Relaxed structures from a DFT study of N on O's site in amorphous In-Ga-Zn oxide (In:Ga:Zn = 4:1:1)

They can include metastable forms and reference structures, such as a clean host or a free molecule. Learned potentials proposed many of the starting structures, and made any amorphous part.

A periodic cell (Ga12In48NO101Zn12, charge +1), relaxed in r2SCAN:
174
Lattice="13.239 0 0 0 13.239 0 0 0 13.239" pbc="T T T"
O 6.934 5.461 0.19
O 10.617 10.944 0.382
O 11.103 5.044 0.459
O 8.89 7.467 0.48
O 5.826 8.146 0.642
O 1.721 1.932 0.673
O 3.419 9.986 0.71
O 4.001 13.228 0.729
In 0.742 3.859 0.772
O 11.771 8.309 0.935
O 6.882 11.58 0.9
Zn 8.666 1.899 1.048
In 5.26 4.398 1.022
In 3.692 7.899 1.011
O 0.45 5.976 1.091
Ga 11.891 6.532 1.068
In 4.812 11.38 1.124
O 9.007 13.187 1.304
In 13.045 0.851 1.367
In 0.157 9.512 1.511
O 6.922 2.583 1.726
O 3.683 5.85 1.735
In 7.324 6.954 1.819
O 4.335 2.779 2.104
O 8.947 5.211 2.095
In 2.911 0.983 2.212
O 12.598 2.795 2.15
O 1.579 8.261 2.301
In 10.817 4.17 2.446
In 10.667 11.531 2.363
Ga 7.771 12.237 2.375
O 1.241 12.955 2.389
O 11.646 0.041 2.723
O 9.478 2.53 2.815
O 6.16 5.301 2.794
Ga 5.826 1.728 2.946
O 11.708 6.102 2.979
O 12.445 10.598 2.985
O 1.293 4.438 3.123
O 4.118 8.232 3.115
O 8.856 10.926 3.12
Zn 3.093 3.736 3.233
In 0.86 6.45 3.216
O 4.875 11.167 3.181
In 7.778 3.99 3.293
O 6.935 0.063 3.633
O 4.47 0.604 3.671
In 4.49 6.239 3.748
N 7.097 8.084 3.725
In 10.825 1.472 4.047
O 2.257 2.069 4.052
In 0.24 12.401 4.12
In 0.236 3.007 4.249
In 2.408 8.889 4.216
In 5.445 9.424 4.174
O 6.651 2.521 4.512
O 11.339 3.598 4.532
Ga 11.264 7.136 4.461
O 13.045 7.751 4.531
Ga 5.526 12.272 4.521
O 6.229 7.286 4.749
O 10.46 8.808 4.69
In 8.439 9.54 4.741
O 4.017 4.454 4.761
O 2.44 6.83 4.835
O 1.252 10.451 4.84
O 12.752 1.141 4.889
O 8.397 5.041 5.004
In 12.463 9.711 5.046
O 9.649 0.273 5.221
Ga 3.277 0.829 5.156
O 6.64 10.835 5.245
O 1.782 13.026 5.547
In 7.864 1.16 5.636
Zn 5.408 3.45 5.637
O 3.84 9.614 5.628
O 12.085 11.673 5.588
O 4.324 12.583 5.944
In 10.041 4.496 6.128
O 10.833 6.468 6.115
Zn 2.805 3.555 6.233
Zn 2.595 11.238 6.24
In 7.277 6.204 6.341
O 4.093 2.049 6.369
O 0.895 3.098 6.372
O 9.082 10.626 6.513
Ga 2.156 6.505 6.668
O 8.11 8.126 6.658
In 10.444 12.23 6.713
In 0.521 0.926 6.799
O 8.846 2.673 6.826
O 0.438 5.87 6.959
O 6.901 13.192 7.012
O 6.132 4.431 7.07
O 12.148 8.974 7.092
Zn 4.409 8.629 7.203
In 10.012 8.81 7.242
Zn 7.183 11.173 7.199
O 3.053 5.061 7.328
Zn 12.285 7.042 7.366
O 11.45 3.795 7.539
Ga 0.008 4.202 7.612
In 4.956 0.575 7.673
O 11.954 0.604 7.725
O 5.66 7.04 7.701
O 2.659 7.918 7.724
O 8.703 5.324 7.936
O 1.535 11.278 7.902
O 5.734 9.825 8.081
In 10.44 2.098 8.182
O 1.976 1.027 8.267
O 9.565 0.125 8.382
In 7.524 3.559 8.441
In 4.689 5.288 8.534
In 13.085 10.294 8.54
O 10.978 10.933 8.548
In 7.036 8.282 8.711
O 6.257 1.772 8.955
O 4.216 12.587 9.12
O 11.472 7.011 9.154
O 9.073 8.508 9.173
O 0.536 3.929 9.329
O 7.561 11.382 9.268
Zn 1.946 2.563 9.438
In 7.78 0.314 9.451
In 2.039 12.554 9.525
In 9.738 5.987 9.613
In 11.36 12.877 9.554
O 8.905 2.454 9.687
In 2.527 7.984 9.847
O 0.519 8.725 9.818
In 5.108 10.862 9.785
O 3.542 3.543 9.856
O 6.19 4.491 9.869
In 9.389 10.396 10.048
O 3.61 6.264 10.135
O 3.34 9.811 10.234
O 13.112 11.85 10.15
O 11.385 1.605 10.481
Zn 5.247 2.731 10.457
O 10.805 4.398 10.54
Ga 12.254 7.959 10.558
O 6.329 7.946 10.719
O 1.369 1.37 10.919
In 12.807 4.648 11.037
O 10.269 12.027 11.147
Ga 10.015 2.836 11.155
Ga 3.217 4.793 11.21
O 8.5 5.876 11.214
O 11.179 9.306 11.255
O 7.625 0.142 11.549
In 6.377 5.923 11.451
O 2.535 12.19 11.51
Ga 12.912 1.511 11.593
O 4.736 1.37 11.665
O 12.728 6.639 11.729
O 5.495 11.075 11.845
O 8.462 10.056 12.027
Zn 5.782 13.077 11.976
O 1.623 4.807 12.119
In 2.468 10.217 12.129
In 12.165 11.33 12.063
O 4.715 4.664 12.25
In 2.863 0.828 12.341
O 2.536 7.98 12.326
In 6.558 9.28 12.349
O 12.712 3.106 12.462
Zn 1.222 6.711 12.676
In 8.761 12.097 12.729
O 12.542 0.116 12.757
O 9.248 3.008 12.789
O 0.508 10.336 12.935
In 9.059 5.214 13.142
In 10.063 8.961 13.063

A periodic cell (Ga12In48NO101Zn12, charge +1), relaxed in HSE06:
174
Lattice="13.239 0 0 0 13.239 0 0 0 13.239" pbc="T T T"
O 6.947 5.47 0.198
O 11.099 5.045 0.442
O 10.626 10.936 0.396
O 8.904 7.468 0.48
O 1.718 1.93 0.644
O 5.846 8.193 0.683
O 3.464 10.018 0.745
O 3.926 13.217 0.748
In 0.735 3.839 0.755
O 11.794 8.286 0.886
O 6.732 11.862 0.854
Zn 8.653 1.899 1.046
In 5.249 4.453 1.031
In 3.71 7.925 1.049
O 0.451 5.956 1.063
Ga 11.898 6.515 1.069
In 4.74 11.44 1.33
O 9.023 13.178 1.346
In 13.057 0.822 1.363
In 0.148 9.49 1.509
O 6.919 2.581 1.737
O 3.703 5.891 1.771
In 7.335 6.996 1.823
O 4.329 2.837 2.083
O 12.599 2.771 2.125
O 8.971 5.217 2.104
In 2.9 1.06 2.202
O 1.574 8.268 2.327
In 10.823 4.158 2.424
In 10.63 11.505 2.392
Ga 7.711 12.276 2.375
O 1.254 12.996 2.417
O 11.642 0.008 2.697
O 9.482 2.539 2.803
O 6.178 5.345 2.775
O 11.73 6.082 2.948
Ga 5.808 1.75 2.957
O 12.439 10.598 2.954
O 1.276 4.446 3.105
O 8.783 10.926 3.088
Zn 3.094 3.78 3.236
In 0.862 6.45 3.2
O 4.118 8.258 3.159
In 7.769 4.02 3.27
O 5.133 11.24 3.307
O 4.456 0.639 3.631
O 6.974 0.114 3.673
In 4.525 6.262 3.762
N 7.095 8.076 3.759
In 10.845 1.462 3.982
O 2.258 2.11 4.061
In 0.236 12.391 4.109
In 0.236 3.006 4.218
In 5.458 9.426 4.221
In 2.389 8.857 4.266
Ga 11.258 7.134 4.403
O 6.64 2.588 4.487
O 11.347 3.577 4.492
O 13.04 7.743 4.515
O 10.472 8.805 4.499
O 4.031 4.488 4.754
O 6.28 7.267 4.762
In 8.48 9.486 4.768
O 1.233 10.432 4.836
Ga 5.737 12.287 4.788
O 12.747 1.148 4.852
O 2.416 6.813 4.854
O 8.384 5.008 5.019
In 12.424 9.701 5.002
Ga 3.275 0.8 5.109
O 9.687 0.338 5.231
O 6.688 10.7 5.377
In 7.901 1.242 5.532
O 12.059 11.663 5.537
O 1.741 13.051 5.529
Zn 5.394 3.462 5.649
O 3.84 9.588 5.641
O 4.228 12.533 5.917
O 10.87 6.386 6.013
In 10.06 4.46 6.072
Zn 2.795 3.531 6.206
Zn 2.562 11.255 6.227
O 4.082 2.022 6.348
O 0.868 3.125 6.344
In 7.335 6.215 6.367
O 9.14 10.652 6.494
O 6.695 13.143 6.516
Ga 2.154 6.478 6.688
O 8.214 8.11 6.717
In 10.463 12.271 6.687
In 0.485 0.959 6.756
O 8.833 2.668 6.828
O 6.135 4.44 7.079
O 0.437 5.904 7.076
O 12.093 8.995 7.053
Zn 4.427 8.647 7.227
Zn 7.25 11.178 7.247
O 3.066 5.028 7.321
Zn 12.211 7.049 7.292
In 10.005 8.947 7.448
O 11.438 3.773 7.518
In 4.962 0.533 7.603
Ga 13.233 4.202 7.606
O 11.925 0.584 7.694
O 5.696 7.033 7.717
O 2.692 7.889 7.722
O 8.704 5.29 7.947
O 1.511 11.25 7.905
In 10.424 2.092 8.164
O 5.724 9.824 8.188
O 1.86 1.026 8.27
O 9.545 0.145 8.39
In 7.514 3.544 8.418
In 4.693 5.29 8.528
In 13.063 10.285 8.515
O 10.952 10.919 8.562
In 6.995 8.268 8.778
O 6.315 1.675 8.871
O 4.138 12.593 9.026
O 11.301 7.145 9.084
O 7.571 11.543 9.217
O 0.524 3.892 9.312
O 8.954 8.68 9.266
Zn 1.932 2.543 9.451
In 1.979 12.561 9.5
In 11.359 12.874 9.538
In 7.857 0.397 9.62
In 9.762 5.878 9.608
O 8.917 2.469 9.702
O 0.476 8.694 9.748
In 2.483 7.968 9.81
In 4.981 10.912 9.798
O 3.547 3.479 9.902
O 6.166 4.42 9.86
O 3.535 6.231 10.095
In 9.296 10.514 10.105
O 13.086 11.84 10.137
O 3.309 9.75 10.279
Zn 5.239 2.615 10.421
O 11.397 1.575 10.49
O 10.87 4.358 10.504
Ga 12.208 7.961 10.512
O 6.34 7.857 10.768
O 1.384 1.335 10.941
In 12.862 4.615 11.028
Ga 10.057 2.833 11.167
Ga 3.234 4.773 11.209
O 8.53 5.793 11.205
O 10.287 12.046 11.159
O 11.197 9.312 11.285
In 6.414 5.844 11.447
O 2.554 12.152 11.453
Ga 12.927 1.481 11.604
O 12.777 6.618 11.604
O 7.711 0.176 11.663
O 4.813 1.253 11.67
O 5.543 11.035 11.771
O 1.638 4.786 12.115
O 8.434 10.098 12.094
In 12.184 11.304 12.059
In 2.491 10.21 12.171
Zn 5.899 13.005 12.236
In 2.908 0.776 12.306
O 4.717 4.713 12.265
In 6.521 9.262 12.326
O 12.719 3.089 12.443
O 2.542 7.993 12.422
Zn 1.226 6.697 12.651
O 12.551 0.091 12.762
O 9.272 3.009 12.788
In 8.849 12.112 12.789
O 0.531 10.356 12.963
In 10.065 8.961 13.059
In 9.057 5.212 13.164

A periodic cell (Ga12In48NO101Zn12, net moment 1 μB), relaxed in r2SCAN:
174
Lattice="13.239 0 0 0 13.239 0 0 0 13.239" pbc="T T T"
O 6.968 5.436 0.208
O 10.649 10.961 0.317
O 9.005 7.414 0.426
O 11.116 5.042 0.482
O 5.867 8.084 0.581
O 1.703 1.967 0.692
O 3.499 9.981 0.69
In 0.707 3.9 0.801
O 6.842 11.566 0.839
O 3.939 13.218 0.779
O 11.775 8.341 0.947
Zn 8.637 1.968 1.048
In 3.745 7.874 1.026
O 8.965 0.018 1.149
In 5.272 4.456 1.089
O 0.424 6.021 1.126
Ga 11.854 6.559 1.091
In 4.787 11.41 1.248
In 13.044 0.9 1.378
In 0.177 9.524 1.512
O 6.903 2.646 1.764
O 3.645 5.798 1.824
In 7.399 6.98 1.772
O 4.336 2.789 2.118
O 8.938 5.213 2.107
In 2.882 1.028 2.235
O 12.573 2.829 2.177
O 1.603 8.302 2.321
In 10.745 11.601 2.259
Ga 7.769 12.317 2.252
O 1.222 12.976 2.395
In 10.793 4.178 2.471
O 11.619 0.122 2.705
O 9.446 2.538 2.842
O 6.182 5.44 2.863
Ga 5.813 1.722 2.959
O 11.656 6.114 2.989
O 12.461 10.635 2.971
O 8.937 11.133 3.044
O 1.251 4.455 3.143
O 4.182 8.231 3.079
Zn 3.062 3.777 3.193
In 0.879 6.489 3.222
O 4.911 11.015 3.25
In 7.748 4.034 3.331
N 7.407 8.444 3.376
O 6.904 0.055 3.562
O 4.451 0.564 3.648
In 4.437 6.241 3.857
In 10.805 1.497 4.086
O 2.247 2.081 4.075
In 0.266 12.407 4.137
In 2.516 8.95 4.182
In 0.211 3.026 4.275
In 5.583 9.217 4.298
O 6.638 2.502 4.532
Ga 11.256 7.151 4.456
O 13.022 7.745 4.533
Ga 5.536 12.191 4.505
O 11.291 3.627 4.574
In 8.558 9.77 4.592
O 10.489 8.837 4.686
O 3.977 4.383 4.768
O 2.4 6.844 4.8
O 1.268 10.453 4.815
O 12.75 1.145 4.895
Ga 3.299 0.81 5.15
O 8.276 5.119 5.052
In 12.503 9.714 5.053
O 9.643 0.267 5.247
O 6.704 10.84 5.244
O 5.455 7.282 5.388
O 3.859 9.673 5.642
O 12.123 11.68 5.601
O 1.81 13.013 5.565
In 7.851 1.147 5.66
Zn 5.382 3.419 5.661
O 4.376 12.586 5.938
O 10.775 6.559 6.149
Zn 2.782 3.527 6.209
In 9.937 4.571 6.173
Zn 2.641 11.192 6.255
O 4.076 2.019 6.388
O 0.866 3.092 6.394
In 7.041 6.223 6.374
O 9.152 10.573 6.479
Ga 2.159 6.459 6.623
O 7.964 8.104 6.629
In 10.466 12.205 6.719
In 0.554 0.926 6.806
O 8.813 2.691 6.807
O 0.423 5.854 6.916
Zn 4.562 8.357 7.004
In 9.943 8.613 7.041
O 6.064 4.365 7.133
O 12.118 8.976 7.092
O 6.945 13.16 7.076
Zn 7.215 11.068 7.18
O 3.023 5.017 7.341
Zn 12.334 7.072 7.387
O 11.407 3.856 7.541
Ga 13.216 4.21 7.623
O 2.716 7.881 7.624
In 4.957 0.55 7.674
O 11.985 0.668 7.732
O 8.681 5.313 7.947
O 1.545 11.28 7.895
O 5.719 6.912 8.045
O 5.75 9.736 8.02
In 10.426 2.122 8.132
O 9.598 0.146 8.344
O 1.989 1.028 8.302
In 7.501 3.566 8.486
In 13.082 10.309 8.51
O 11.045 11.018 8.535
In 4.627 5.191 8.623
In 7.091 8.276 8.776
O 6.243 1.746 8.956
O 9.177 8.419 9.094
O 4.231 12.542 9.115
O 11.567 6.877 9.178
O 7.688 11.27 9.175
In 7.769 0.229 9.325
O 0.51 3.928 9.341
Zn 1.93 2.571 9.467
In 2.049 12.537 9.536
In 11.396 12.925 9.543
In 9.74 5.998 9.599
O 8.926 2.463 9.656
In 2.511 7.973 9.705
O 0.514 8.702 9.748
In 5.04 10.738 9.683
O 3.53 3.533 9.946
O 6.169 4.422 9.966
In 9.49 10.34 9.969
O 3.488 6.241 10.138
O 13.15 11.872 10.143
O 3.261 9.785 10.208
O 11.395 1.617 10.507
Zn 5.256 2.676 10.484
Ga 12.276 7.931 10.531
O 10.787 4.423 10.593
O 6.357 7.987 10.772
O 1.372 1.379 10.955
Ga 10.008 2.835 11.135
In 12.792 4.669 11.055
O 10.314 12.015 11.1
O 8.482 5.881 11.189
O 11.206 9.297 11.197
Ga 3.19 4.813 11.283
O 7.597 0.093 11.412
In 6.371 5.957 11.481
O 2.545 12.17 11.521
Ga 12.914 1.53 11.619
O 4.733 1.326 11.69
O 5.491 11.041 11.702
O 12.734 6.662 11.761
Zn 5.75 12.99 11.836
O 8.496 10.057 11.987
In 12.213 11.35 12.037
In 2.506 10.183 12.14
O 1.585 4.816 12.166
O 4.674 4.813 12.336
In 2.852 0.803 12.37
O 2.571 7.968 12.42
In 6.561 9.348 12.369
O 12.697 3.119 12.487
In 8.781 12.119 12.609
Zn 1.218 6.742 12.706
O 12.558 0.123 12.777
O 9.233 3.021 12.768
O 0.529 10.321 12.921
In 10.094 8.971 13.015
In 9.087 5.209 13.107

A periodic cell (Ga12In48NO101Zn12, net moment 1 μB), relaxed in HSE06:
174
Lattice="13.239 0 0 0 13.239 0 0 0 13.239" pbc="T T T"
O 6.978 5.45 0.215
O 10.682 10.964 0.306
O 9.023 7.421 0.423
O 11.108 5.045 0.501
O 5.9 8.144 0.6
O 1.679 1.981 0.704
O 3.515 9.99 0.682
In 0.691 3.891 0.797
O 6.672 11.905 0.775
O 3.804 13.193 0.798
O 11.784 8.328 0.921
Zn 8.648 1.988 1.043
In 3.785 7.897 1.039
O 9 0.026 1.126
In 5.267 4.498 1.097
O 0.413 6.002 1.144
Ga 11.849 6.553 1.116
In 4.709 11.445 1.311
In 13.045 0.905 1.403
In 0.151 9.524 1.521
O 6.908 2.642 1.781
O 3.672 5.832 1.837
In 7.414 7.006 1.762
O 4.337 2.832 2.118
O 8.94 5.218 2.117
In 2.853 1.081 2.235
O 12.573 2.84 2.185
In 10.721 11.629 2.239
Ga 7.731 12.404 2.202
O 1.561 8.322 2.365
O 1.207 13.014 2.444
In 10.79 4.183 2.484
O 11.594 0.136 2.695
O 9.452 2.552 2.842
O 6.195 5.469 2.855
O 8.875 11.143 2.932
Ga 5.795 1.754 2.97
O 11.634 6.122 2.996
O 12.423 10.644 2.956
O 4.166 8.248 3.096
Zn 3.059 3.803 3.211
O 1.243 4.477 3.184
In 0.865 6.5 3.236
In 7.739 4.051 3.327
O 4.978 11.012 3.261
N 7.409 8.459 3.373
O 6.916 0.072 3.596
O 4.442 0.579 3.607
In 4.447 6.255 3.858
In 10.808 1.507 4.078
O 2.255 2.102 4.094
In 2.501 8.938 4.208
In 0.264 12.405 4.156
In 0.203 3.038 4.272
In 5.585 9.206 4.31
O 6.634 2.52 4.534
Ga 11.231 7.16 4.454
O 12.995 7.742 4.545
In 8.566 9.824 4.529
Ga 5.582 12.186 4.521
O 11.284 3.625 4.573
O 10.464 8.843 4.653
O 3.994 4.405 4.772
O 2.387 6.845 4.809
O 1.244 10.445 4.809
O 12.753 1.157 4.879
In 12.474 9.717 5.036
Ga 3.307 0.802 5.132
O 8.252 5.105 5.069
O 9.654 0.29 5.247
O 6.714 10.812 5.255
O 5.455 7.282 5.392
In 7.859 1.16 5.633
O 3.852 9.676 5.64
O 12.101 11.679 5.579
O 1.807 13.025 5.579
Zn 5.377 3.42 5.678
O 4.388 12.595 5.898
O 10.745 6.561 6.135
Zn 2.782 3.513 6.2
In 9.919 4.574 6.175
Zn 2.618 11.187 6.254
O 4.075 1.999 6.39
O 0.853 3.109 6.385
In 7.024 6.213 6.386
O 9.164 10.575 6.427
Ga 2.163 6.437 6.626
O 7.946 8.069 6.674
In 10.46 12.213 6.71
In 0.537 0.958 6.787
O 8.804 2.689 6.797
O 0.426 5.868 6.965
Zn 4.571 8.366 7.014
In 9.906 8.624 7.031
O 6.948 13.163 7.013
O 12.072 8.981 7.071
O 6.064 4.357 7.153
Zn 7.238 11.063 7.187
O 3.036 4.999 7.34
Zn 12.301 7.075 7.369
O 11.398 3.854 7.526
In 4.995 0.524 7.639
Ga 13.206 4.212 7.627
O 2.726 7.864 7.608
O 11.976 0.689 7.715
O 1.529 11.23 7.899
O 8.684 5.281 7.964
In 10.412 2.124 8.102
O 5.709 6.897 8.055
O 5.755 9.738 8.078
O 9.606 0.158 8.338
O 1.897 1.027 8.326
In 7.496 3.546 8.49
In 13.055 10.295 8.493
O 11.054 11.043 8.513
In 4.622 5.181 8.639
In 7.086 8.259 8.782
O 6.265 1.698 8.952
O 4.163 12.513 9.004
O 9.156 8.482 9.08
O 7.752 11.307 9.146
O 11.517 6.892 9.162
In 7.795 0.219 9.343
O 0.507 3.917 9.337
Zn 1.919 2.561 9.499
In 2.013 12.527 9.502
In 11.415 12.939 9.52
O 8.953 2.479 9.643
In 9.762 5.92 9.6
In 2.482 7.95 9.659
O 0.492 8.681 9.704
In 4.965 10.765 9.687
O 3.54 3.492 9.991
O 6.157 4.379 9.964
In 9.506 10.354 9.959
O 3.421 6.21 10.117
O 13.145 11.869 10.13
O 3.278 9.7 10.251
O 11.406 1.583 10.545
Zn 5.252 2.588 10.492
Ga 12.265 7.913 10.513
O 10.836 4.39 10.574
O 6.412 7.902 10.776
O 1.386 1.369 11.001
Ga 10.031 2.826 11.132
In 12.825 4.652 11.054
O 10.375 11.99 11.078
O 8.519 5.816 11.193
O 11.209 9.276 11.196
Ga 3.204 4.799 11.298
O 7.697 0.104 11.421
In 6.418 5.889 11.47
O 2.551 12.119 11.461
O 5.554 11.009 11.647
O 4.797 1.225 11.728
Ga 12.925 1.517 11.653
O 12.783 6.641 11.709
O 8.501 10.087 12.027
In 12.254 11.354 12.031
In 2.502 10.152 12.15
Zn 5.917 12.945 12.075
O 1.604 4.795 12.188
In 2.885 0.74 12.335
O 4.689 4.835 12.343
In 6.567 9.31 12.302
O 12.7 3.122 12.485
O 2.575 7.96 12.505
In 8.897 12.144 12.583
Zn 1.226 6.717 12.724
O 12.577 0.113 12.808
O 9.245 3.03 12.756
O 0.538 10.321 12.941
In 10.104 8.976 13.005
In 9.093 5.205 13.128

A periodic cell (Ga12In48NO101Zn12, charge -1), relaxed in r2SCAN:
174
Lattice="13.239 0 0 0 13.239 0 0 0 13.239" pbc="T T T"
O 7.075 5.255 0.219
O 6.013 7.703 0.31
O 4.199 9.83 0.265
O 10.662 10.951 0.294
O 11.155 4.944 0.536
O 9.461 7.212 0.622
O 1.668 1.992 0.699
In 0.589 3.969 0.827
O 3.862 13.197 0.806
In 3.915 7.71 0.934
O 11.829 8.392 0.882
O 6.854 11.531 0.858
Zn 8.627 1.933 1.068
In 5.332 4.399 1.099
O 8.964 13.231 1.116
O 0.252 6.087 1.185
Ga 11.534 6.625 1.156
In 4.804 11.472 1.307
In 13.052 0.908 1.383
In 0.168 9.536 1.52
O 6.89 2.59 1.787
O 3.633 5.696 1.869
In 7.565 6.916 1.862
O 4.33 2.761 2.124
O 8.923 5.118 2.137
O 12.56 2.816 2.211
In 10.776 11.628 2.211
In 2.844 1.069 2.256
O 1.637 8.389 2.332
Ga 7.796 12.3 2.26
O 1.216 12.98 2.42
In 10.779 4.142 2.521
O 11.638 0.137 2.72
O 9.428 2.485 2.878
O 6.188 5.386 2.869
Ga 5.787 1.669 2.975
O 11.468 6.139 3.009
O 4.226 8.184 2.968
O 12.462 10.65 2.989
Zn 3.049 3.837 3.141
O 1.216 4.486 3.147
N 7.444 8.58 3.129
In 0.89 6.545 3.176
O 9.036 11.309 3.167
O 4.701 10.974 3.267
In 7.729 3.975 3.37
O 6.815 0.005 3.509
O 4.393 0.541 3.663
In 4.452 6.219 3.851
In 10.808 1.481 4.116
O 2.232 2.115 4.095
In 2.606 9.002 4.128
In 5.691 9.142 4.155
In 0.259 12.409 4.164
In 0.21 3.04 4.293
In 8.569 9.715 4.441
Ga 11.222 7.144 4.492
O 12.999 7.707 4.522
Ga 5.452 12.126 4.501
O 6.601 2.455 4.561
O 11.28 3.618 4.61
O 10.505 8.841 4.716
O 3.967 4.365 4.763
O 2.415 6.871 4.759
O 1.286 10.45 4.822
O 12.749 1.152 4.924
In 12.529 9.695 5.047
O 8.236 5.085 5.09
Ga 3.274 0.824 5.167
O 6.677 10.834 5.167
O 9.635 0.297 5.304
O 5.44 7.273 5.368
O 3.912 9.69 5.591
O 1.792 13.026 5.595
In 7.831 1.144 5.702
Zn 5.372 3.428 5.689
O 12.144 11.66 5.652
O 4.349 12.588 5.962
Zn 2.778 3.557 6.211
In 9.904 4.577 6.215
O 10.742 6.56 6.185
Zn 2.654 11.181 6.258
O 4.056 2.028 6.405
O 0.863 3.113 6.416
In 6.999 6.217 6.387
O 9.106 10.543 6.398
Ga 2.157 6.471 6.574
O 7.928 8.063 6.709
In 10.427 12.151 6.699
In 0.553 0.951 6.835
O 8.778 2.7 6.828
O 0.424 5.869 6.934
Zn 4.577 8.375 6.932
In 9.906 8.626 7.019
O 12.109 8.971 7.086
Zn 7.202 11.032 7.106
O 6.917 13.155 7.107
O 6.031 4.365 7.182
O 3.033 5.054 7.344
Zn 12.313 7.072 7.396
O 2.689 7.935 7.53
O 11.395 3.86 7.563
Ga 13.205 4.225 7.643
In 4.928 0.57 7.693
O 11.995 0.682 7.765
O 1.576 11.264 7.922
O 8.664 5.303 8.001
O 5.665 6.94 8.046
O 5.748 9.759 7.96
In 10.411 2.106 8.1
O 9.591 0.136 8.315
O 1.994 1.058 8.332
In 7.469 3.587 8.548
In 13.061 10.338 8.467
O 11.019 11.008 8.52
In 4.604 5.239 8.692
In 7.068 8.291 8.783
O 6.212 1.762 8.997
O 9.183 8.409 9.102
O 7.727 11.251 9.122
O 4.209 12.56 9.13
O 11.556 6.843 9.182
In 7.76 0.204 9.293
O 0.477 3.927 9.368
Zn 1.932 2.601 9.511
In 11.361 12.908 9.539
O 8.927 2.452 9.641
In 9.692 6.049 9.645
In 2.46 8.021 9.579
In 5.038 10.734 9.624
In 2.036 12.552 9.563
O 0.482 8.735 9.719
O 3.497 3.605 10.042
In 9.466 10.316 9.988
O 6.163 4.502 10.052
O 3.373 6.298 10.139
O 13.133 11.875 10.139
O 3.298 9.743 10.234
O 11.394 1.598 10.507
Zn 5.246 2.757 10.522
Ga 12.254 7.941 10.502
O 10.703 4.45 10.694
O 6.291 8.121 10.748
O 1.368 1.345 10.955
Ga 10.007 2.779 11.124
In 12.746 4.688 11.069
O 10.291 11.99 11.1
O 11.203 9.311 11.191
O 8.495 6.095 11.289
O 7.63 0.151 11.386
Ga 3.144 4.92 11.359
O 5.646 11.194 11.53
O 2.575 12.147 11.543
Ga 12.909 1.513 11.622
O 4.706 1.411 11.742
In 6.374 6.145 11.656
O 12.707 6.68 11.725
Zn 5.749 13.099 11.715
In 12.233 11.329 12.038
O 8.437 9.996 12.056
O 1.532 4.877 12.235
In 2.586 10.147 12.171
In 2.83 0.801 12.392
O 4.619 5.045 12.427
In 6.356 9.447 12.435
O 12.691 3.107 12.467
O 2.502 7.99 12.607
In 8.721 12.088 12.588
O 12.558 0.111 12.785
O 9.24 2.929 12.76
Zn 1.085 6.807 12.809
In 10.07 8.96 13.005
O 0.624 10.41 12.974
In 9.148 5.088 13.064
